Relaxed point defects in HfAl4C4 (P-3m1)

Each is one defect in a periodic cell, named by the atoms that it adds and removes. Nearby atoms may have rearranged, and its site needn't be the most stable one. Unless it was free, the lattice is the bulk crystal's, which may come from another functional.

One interstitial C atom (Al56C57Hf14, net moment 1 μB), relaxed in r2SCAN with the lattice free:
127
Lattice="1.6501 -8.6573 -0.001 -10.0019 11.5236 -0.0067 -3.3228 17.3077 -21.9337" pbc="T T T"
Hf -3.334 13.456 -20.624
Hf -8.342 16.33 -20.627
Hf -4.998 16.339 -20.625
Hf -10.006 19.213 -20.629
Hf -6.663 19.222 -20.625
Hf -11.67 22.097 -20.629
Hf -8.328 22.105 -20.625
C -3.347 9.604 -19.245
C -5.011 12.489 -19.247
C -6.676 15.37 -19.246
C -3.332 15.379 -19.245
C -8.34 18.254 -19.249
C -10.005 21.138 -19.249
C -11.668 24.019 -19.25
Al -3.343 11.53 -18.351
Al -10.015 17.285 -18.354
Al -8.339 20.18 -18.352
Al -1.678 8.644 -18.349
Al -8.351 14.403 -18.344
Al -5.008 14.414 -18.348
Al -6.674 17.292 -18.35
C -1.681 8.643 -16.413
C -6.689 11.524 -16.417
C -3.345 11.529 -16.417
C -8.35 14.404 -16.399
C -5.008 14.415 -16.408
C -10.013 17.287 -16.418
C -6.675 17.291 -16.411
Al -1.685 6.716 -16.112
Al -3.354 9.6 -16.121
Al -5.02 12.488 -16.117
Al -10.023 15.359 -16.112
Al -6.683 15.364 -16.112
Al -8.346 18.255 -16.117
Al -10.015 21.136 -16.109
Al -5.029 8.64 -14.29
Al -1.695 8.637 -14.289
Al -6.683 11.523 -14.287
Al -3.356 11.523 -14.303
Al -5.001 14.408 -14.277
Al -10.011 17.298 -14.287
Al -8.353 14.403 -14.229
C -1.684 6.716 -13.903
C -6.694 9.599 -13.924
C -3.357 9.602 -13.928
C -8.369 12.458 -13.923
C -5.019 12.485 -13.922
C -10.044 15.368 -13.934
C -6.673 15.371 -13.868
Al -1.65 6.696 -11.983
Al -4.772 6.859 -11.982
Al -6.674 9.61 -12.019
Al -3.397 9.624 -12.027
Al -8.44 12.269 -12.027
Al -5.028 12.479 -12.015
Al -10.233 15.405 -12.041
C -8.858 14.123 -11.269
C -1.78 2.89 -10.987
C -3.237 5.748 -10.983
C -1.717 8.562 -10.977
C -4.95 8.733 -10.992
C -6.712 11.538 -10.99
C -9.956 17.281 -10.987
C -7.811 14.695 -10.707
Al -1.639 4.816 -9.955
Al -6.579 7.892 -9.95
Al -8.344 10.551 -9.958
Al -5.017 10.599 -9.986
Al -10.247 13.303 -9.996
Al -3.27 7.672 -9.943
Al -6.436 13.414 -9.935
C -6.649 7.703 -8.055
C -8.325 10.563 -8.053
C -4.983 10.579 -8.067
C -9.996 13.447 -8.109
C -4.974 4.794 -8.044
C -1.648 4.811 -8.048
C -3.31 7.693 -8.042
Al -1.666 2.887 -7.693
Al -6.666 5.758 -7.748
Al -3.311 5.772 -7.666
Al -8.336 8.639 -7.69
Al -4.972 8.658 -7.68
Al -9.99 11.522 -7.687
Al -6.658 11.521 -7.689
Al -3.332 1.922 -5.859
Al -4.996 4.802 -5.865
Al -1.647 4.807 -5.852
Al -6.654 7.683 -5.868
Al -8.323 10.564 -5.86
Al -9.986 13.455 -5.864
Al -1.663 -0.962 -5.85
C -5.005 2.874 -5.56
C -1.659 2.88 -5.562
C -6.669 5.757 -5.579
C -3.322 5.766 -5.553
C -8.33 8.637 -5.56
C -4.986 8.652 -5.557
C -9.994 11.528 -5.565
Al -3.339 -0.007 -3.622
Al -5.004 2.876 -3.623
Al -1.659 2.881 -3.622
Al -6.668 5.758 -3.633
Al -3.324 5.765 -3.618
Al -8.33 8.639 -3.625
Al -9.995 11.526 -3.627
C -0.006 -3.851 -2.723
C -1.67 -0.966 -2.726
C -3.335 1.916 -2.725
C -8.343 4.791 -2.731
C -5.001 4.8 -2.727
C -6.664 7.68 -2.727
C -8.329 10.565 -2.727
Hf -6.677 3.832 -1.35
Hf -8.341 6.713 -1.351
Hf -3.349 -1.935 -1.349
Hf -0.004 -1.927 -1.345
Hf -5.013 0.948 -1.349
Hf -1.669 0.956 -1.345
Hf -3.333 3.839 -1.346
C -0.015 -5.777 -0.018
C -1.679 -2.893 -0.019
C -3.344 -0.01 -0.02
C -0.001 -0.002 -0.016
C -5.009 2.873 -0.02
C -6.673 5.756 -0.021
C -8.337 8.638 -0.022
